Relaxed surfaces of Y2C3 (I-43d)

Miller indices refer to the conventional cell with roughly a = 8.2 Å. A slab's termination, or an adsorbate's site, needn't be the most stable one. Unless it was free, the lattice is the bulk crystal's, which may come from another functional.

A (110) slab (24 C and 16 Y atoms), relaxed in r2SCAN with the first 20 atoms held:
40
Lattice="7.1387 0 0 -2.3796 6.7304 0 0 0 26.6988" pbc="T T F"
C 1.012 1.961 6.768
C 1.932 1.101 7.031
Y 4.5 6.607 7.113
Y 3.071 3.278 7.663
Y -0.576 3.462 7.751
C 4.833 1.721 8.064
Y 0.969 6.468 8.288
C 4.702 4.745 8.671
C 5.839 1.16 8.785
C -1.441 5.625 9.055
C 1.258 3.838 9.307
Y 0.951 1.345 9.929
C 2.168 3.515 10.254
Y 4.521 2.357 10.513
Y 3.331 5.722 10.513
C 3.358 0.149 10.772
Y -0.238 4.711 11.097
C 2.591 0.692 11.711
C 6.16 1.14 11.97
C -0.211 2.225 11.97
C 4.571 4.388 12.201
Y 2.184 3.04 12.839
C 3.737 4.917 13.131
Y -1.667 6.66 13.361
Y 1.86 6.718 13.406
C 0.214 4.897 13.751
Y 5.712 2.95 13.977
C 0.789 4.055 14.625
C 3.41 2.165 14.911
C 6.371 0.83 15.137
C 2.95 0.942 15.324
Y 3.439 4.736 15.692
C 0.061 0.045 15.845
Y 1.136 2.346 16.266
Y -0.222 5.609 16.31
C 5.255 3.774 16.779
Y 4.809 1.229 16.864
C -0.891 3.167 17.283
C 1.838 4.415 17.538
C 1.992 5.672 17.619

A (110) slab with O added as an adsorbate (24 C, 1 O and 16 Y atoms), relaxed in r2SCAN with the first 20 atoms held:
41
Lattice="7.1387 0 0 -2.3796 6.7304 0 0 0 26.6988" pbc="T T F"
C 1.811 4.44 6.636
C 1.961 5.698 6.556
C -0.912 3.19 6.935
Y 4.768 1.26 7.318
C 5.232 3.805 7.427
Y 1.119 2.38 7.921
Y -0.24 5.638 7.879
C 0.051 0.08 8.324
Y 3.415 4.776 8.484
C 2.923 0.966 8.892
C 6.31 0.815 9.033
C 3.391 2.188 9.29
C 0.789 4.113 9.582
Y 5.711 3.028 10.188
C 0.211 4.898 10.513
Y 0.715 0 10.772
Y 4.284 0 10.772
C 3.781 4.898 11.03
Y 2.141 3.028 11.355
C 4.548 4.356 11.97
C 6.141 1.192 12.157
C -0.187 2.247 12.19
C 2.611 0.715 12.471
Y -0.227 4.759 13.11
C 3.437 0.086 13.348
Y 4.438 2.315 13.601
Y 3.335 5.699 13.637
C 2.154 3.562 14.019
Y 0.869 1.321 14.193
C 1.161 3.724 14.911
C -1.378 5.657 15.19
C 5.785 1.202 15.349
C 4.732 4.813 15.531
C 4.726 1.776 16.034
Y 0.98 6.485 16.081
Y -0.644 3.382 16.409
Y 2.992 3.431 16.554
Y 4.271 6.594 17.056
C 1.845 1.136 17.342
O 2.404 5.45 17.343
C 0.924 1.965 17.624

A (110) slab with O added as an adsorbate (24 C, 1 O and 16 Y atoms), relaxed in r2SCAN with the first 20 atoms held:
41
Lattice="7.1387 0 0 -2.3796 6.7304 0 0 0 26.6988" pbc="T T F"
C 1.811 4.44 6.636
C 1.961 5.698 6.556
C -0.912 3.19 6.935
Y 4.768 1.26 7.318
C 5.232 3.805 7.427
Y 1.119 2.38 7.921
Y -0.24 5.638 7.879
C 0.051 0.08 8.324
Y 3.415 4.776 8.484
C 2.923 0.966 8.892
C 6.31 0.815 9.033
C 3.391 2.188 9.29
C 0.789 4.113 9.582
Y 5.711 3.028 10.188
C 0.211 4.898 10.513
Y 0.715 0 10.772
Y 4.284 0 10.772
C 3.781 4.898 11.03
Y 2.141 3.028 11.355
C 4.548 4.356 11.97
C -0.183 2.253 12.23
C 2.629 0.774 12.418
C 6.285 1.103 12.367
Y -0.19 4.714 13.078
C 3.267 0.204 13.453
Y 4.533 2.401 13.718
Y 3.403 5.75 13.708
Y 0.979 1.325 14.249
C 2.248 3.451 14.205
C 5.193 4.413 14.854
C 1.485 4.176 15.006
C -1.433 5.63 15.116
C 5.679 0.924 15.492
Y 0.979 6.435 15.889
C 4.801 1.668 16.176
Y -0.787 3.443 16.72
Y 3.104 3.21 16.752
Y 4.595 6.4 17.121
C 1.9 1.068 17.19
C 0.961 1.923 17.4
O 4.677 4.366 17.795

A (110) slab (24 C and 16 Y atoms), relaxed in r2SCAN with the first 20 atoms held:
40
Lattice="7.1387 0 0 -2.3796 6.7304 0 0 0 26.6988" pbc="T T F"
C 1.811 4.44 6.636
C 1.961 5.698 6.556
C -0.912 3.19 6.935
Y 4.768 1.26 7.318
C 5.232 3.805 7.427
Y 1.119 2.38 7.921
Y -0.24 5.638 7.879
C 0.051 0.08 8.324
Y 3.415 4.776 8.484
C 2.923 0.966 8.892
C 6.31 0.815 9.033
C 3.391 2.188 9.29
C 0.789 4.113 9.582
Y 5.711 3.028 10.188
C 0.211 4.898 10.513
Y 0.715 0 10.772
Y 4.284 0 10.772
C 3.781 4.898 11.03
Y 2.141 3.028 11.355
C 4.548 4.356 11.97
C -0.17 2.218 12.144
C 6.122 1.192 12.162
C 2.615 0.724 12.437
Y -0.244 4.764 13.097
C 3.354 0.115 13.418
Y 4.431 2.301 13.62
Y 3.342 5.663 13.695
C 2.169 3.525 14.023
Y 0.875 1.345 14.173
C 1.191 3.814 14.909
C -1.478 5.639 15.172
C 5.861 1.274 15.346
C 4.645 4.788 15.599
Y 0.887 6.486 15.892
C 4.813 1.701 16.101
Y -0.613 3.484 16.427
Y 3.035 3.278 16.528
Y 4.425 6.693 17.066
C 1.877 1.129 17.228
C 0.975 2.002 17.503
